Relaxed surfaces of SrNb2O4 (Pbcm)

Miller indices refer to the conventional cell with roughly a = 5.1 Å, b = 12.6 Å, c = 5.9 Å. A slab's termination, or an adsorbate's site, needn't be the most stable one. Unless it was free, the lattice is the bulk crystal's, which may come from another functional.

A (100) slab (16 Nb, 32 O and 8 Sr atoms), relaxed in r2SCAN+rVV10:
56
Lattice="5.8627 0 0 0 12.4933 0 0 0 27.1274" pbc="T T F"
Nb 0 3.123 7.849
Nb 2.931 3.123 7.849
O 1.466 1.849 8.544
O 4.397 4.397 8.544
O 4.397 1.832 8.57
O 1.466 4.415 8.57
Sr 1.466 6.352 10.018
Sr 4.397 12.388 10.018
Nb 1.466 3.09 10.264
Nb 4.397 3.157 10.264
O 2.941 8.044 11.033
O 5.853 8.044 11.033
O 0.01 10.696 11.033
O 2.922 10.696 11.033
O 2.97 1.792 11.11
O 5.824 1.792 11.11
O 0.039 4.455 11.11
O 2.893 4.455 11.11
Nb 1.466 9.335 11.776
Nb 4.397 9.405 11.776
Sr 1.466 0.039 12.047
Sr 4.397 6.207 12.047
Nb 0 3.123 12.813
Nb 2.931 3.123 12.813
O 1.466 8.091 13.459
O 4.397 8.137 13.468
O 1.466 10.603 13.468
O 4.397 10.649 13.459
O 1.466 1.844 13.668
O 4.397 1.89 13.66
O 1.466 4.357 13.66
O 4.397 4.402 13.668
Nb 0 9.37 14.314
Nb 2.931 9.37 14.314
Sr 1.466 6.286 15.08
Sr 4.397 12.454 15.08
Nb 1.466 3.089 15.351
Nb 4.397 3.158 15.351
O 2.97 8.039 16.018
O 5.824 8.039 16.018
O 0.039 10.701 16.018
O 2.893 10.701 16.018
O 2.941 1.797 16.095
O 5.853 1.797 16.095
O 0.01 4.45 16.095
O 2.922 4.45 16.095
Nb 1.466 9.336 16.863
Nb 4.397 9.404 16.863
Sr 1.466 0.105 17.109
Sr 4.397 6.142 17.109
O 1.466 8.096 18.584
O 4.397 8.079 18.557
O 4.397 10.644 18.584
O 1.466 10.661 18.557
Nb 0 9.37 19.279
Nb 2.931 9.37 19.279

A (100) slab (24 Nb, 48 O and 12 Sr atoms), relaxed in r2SCAN+rVV10 with the first 40 atoms held:
84
Lattice="5.8627 0 0 0 12.4933 0 0 0 32.2064" pbc="T T F"
Nb 0 3.123 12.779
Nb 2.931 3.123 12.779
O 1.466 8.066 13.497
O 4.397 8.107 13.508
O 1.466 10.633 13.508
O 4.397 10.674 13.497
O 1.466 1.819 13.631
O 4.397 1.86 13.619
O 1.466 4.387 13.619
O 4.397 4.428 13.631
Nb 0 9.37 14.348
Nb 2.931 9.37 14.348
Sr 1.466 6.291 15.096
Sr 4.397 12.449 15.096
Nb 1.466 3.088 15.305
Nb 4.397 3.159 15.305
O 2.959 8.048 16.056
O 5.836 8.048 16.056
O 0.027 10.692 16.056
O 2.904 10.692 16.056
O 2.959 1.801 16.151
O 5.836 1.801 16.151
O 0.027 4.446 16.151
O 2.904 4.446 16.151
Nb 1.466 9.335 16.901
Nb 4.397 9.405 16.901
Sr 1.466 0.044 17.11
Sr 4.397 6.203 17.11
Nb 0 3.123 17.858
Nb 2.931 3.123 17.858
O 1.466 8.066 18.576
O 4.397 8.107 18.587
O 1.466 10.633 18.587
O 4.397 10.674 18.576
O 1.466 1.819 18.71
O 4.397 1.86 18.698
O 1.466 4.387 18.698
O 4.397 4.428 18.71
Nb 0 9.37 19.427
Nb 2.931 9.37 19.427
Nb 0 3.123 7.82
Nb 2.931 3.123 7.82
O 1.466 1.847 8.515
O 4.397 1.827 8.546
O 1.466 4.42 8.546
O 4.397 4.399 8.515
Sr 1.466 6.351 10.022
Sr 4.397 12.389 10.022
Nb 1.466 3.089 10.232
Nb 4.397 3.157 10.232
O 2.968 1.794 11.077
O 5.826 1.794 11.077
O 0.037 4.452 11.077
O 2.894 4.452 11.077
O 2.937 8.049 11.063
O 5.857 8.049 11.063
O 0.006 10.691 11.063
O 2.926 10.691 11.063
Nb 1.466 9.335 11.815
Nb 4.397 9.405 11.815
Sr 1.466 0.036 12.03
Sr 4.397 6.211 12.03
Sr 1.466 6.282 20.176
Sr 4.397 12.458 20.176
Nb 1.466 3.088 20.392
Nb 4.397 3.158 20.392
O 2.937 1.802 21.144
O 5.857 1.802 21.144
O 0.006 4.444 21.144
O 2.926 4.444 21.144
O 2.968 8.041 21.129
O 5.826 8.041 21.129
O 0.037 10.699 21.129
O 2.894 10.699 21.129
Nb 1.466 9.336 21.975
Nb 4.397 9.404 21.975
Sr 1.466 0.105 22.185
Sr 4.397 6.142 22.185
O 1.466 8.094 23.691
O 4.397 8.074 23.661
O 4.397 10.646 23.691
O 1.466 10.666 23.661
Nb 0 9.37 24.387
Nb 2.931 9.37 24.387
